Relaxed structures from a DFT study of these cases:
- bulk polar (Pca21) Hf0.5Zr0.5O2; ordered alloy, stress-free
- bulk cubic perovskite SrVO3; stress-free
- a shorted capacitor of polar (Pca21) Hf0.5Zr0.5O2 (001) between VO2-ended SrVO3(001) electrodes; 8 cation planes thick, ordered alloy, cubic perovskite SrVO3 strained to fit the film, abrupt single-domain model

They can include metastable forms, forms that only their symmetry keeps from distorting, and reference structures, such as a clean host or a free molecule. Many lattices were held, and may come from another functional. Learned potentials proposed many of the starting structures, and made any amorphous part.

A periodic stack of film and electrode (8 Hf, 54 O, 6 Sr, 8 V and 8 Zr atoms), relaxed in r2SCAN+rVV10 with its third lattice vector free:
84
Lattice="0.0015 5.0351 0 -5.2453 0 0 -0.8533 -2.487 34.2744" pbc="T T T"
O -1.815 1.02 0.718
O -4.451 1.473 0.748
O -1.205 3.589 1.198
O -3.847 3.957 1.194
Zr -2.476 -0.049 2.495
Hf -5.092 2.599 2.492
O -0.711 0.932 3.226
O -3.336 1.64 3.204
O -1.413 3.599 3.733
O -4.058 3.989 3.733
Hf -0.186 -0.08 5.028
Zr -2.804 2.616 5.037
O -1.947 0.894 5.702
O -4.576 1.625 5.725
O -1.233 3.585 6.281
O -3.878 3.994 6.279
Zr -2.47 -0.063 7.562
Hf -5.09 2.628 7.555
O -0.695 0.919 8.241
O -3.322 1.665 8.214
O -1.393 3.592 8.814
O -4.039 4.004 8.815
Hf -5.435 -0.077 10.081
Zr -2.809 2.618 10.089
O -1.967 0.877 10.724
O -4.594 1.647 10.746
O -1.243 3.58 11.349
O -3.889 4.003 11.348
Zr -2.461 -0.068 12.611
Hf -5.081 2.627 12.601
O -0.654 0.871 13.22
O -3.282 1.703 13.196
O -1.368 3.563 13.883
O -4.015 4.016 13.885
Hf -5.452 -0.074 15.104
Zr -2.823 2.604 15.111
O -2.079 0.748 15.557
O -4.701 1.764 15.581
O -3.947 -0.991 16.422
O -1.294 3.533 16.423
Zr -2.453 -0.044 17.532
Hf -5.065 2.576 17.527
O -0.459 0.626 17.671
O -3.076 1.928 17.659
O -3.87 -0.963 19.084
O -1.226 3.458 19.079
V -5.501 0.055 19.563
V -2.876 2.453 19.568
O -1.874 0.919 19.698
O -4.489 1.584 19.69
O -5.493 -0.133 21.489
O -2.867 2.641 21.492
Sr -5.578 2.482 21.647
Sr -2.958 0.022 21.651
O -1.697 1.141 23.485
O -4.32 1.365 23.486
O -1.48 -1.374 23.604
O -4.102 -1.154 23.602
V -5.523 -0.011 23.572
V -2.9 2.517 23.568
O -5.519 0.053 25.537
O -2.898 2.449 25.537
Sr -2.872 -0.019 25.561
Sr -5.493 2.521 25.56
O -1.468 -1.387 27.461
O -4.091 -1.147 27.468
V -5.518 -0.025 27.56
O -1.702 1.132 27.623
O -4.324 1.368 27.624
V -2.893 2.525 27.559
Sr -2.987 0.052 29.505
Sr -5.605 2.454 29.495
O -5.498 -0.222 29.58
O -2.865 2.726 29.572
O -1.66 1.111 31.168
O -4.289 1.416 31.171
V -5.586 0.034 31.595
V -2.967 2.478 31.58
O -3.801 -0.99 32.039
O -1.17 -1.513 32.128
O -5.48 0.813 33.204
O -2.847 1.746 33.205
Zr -3.685 0.114 34.242
Hf -1.062 2.446 34.227
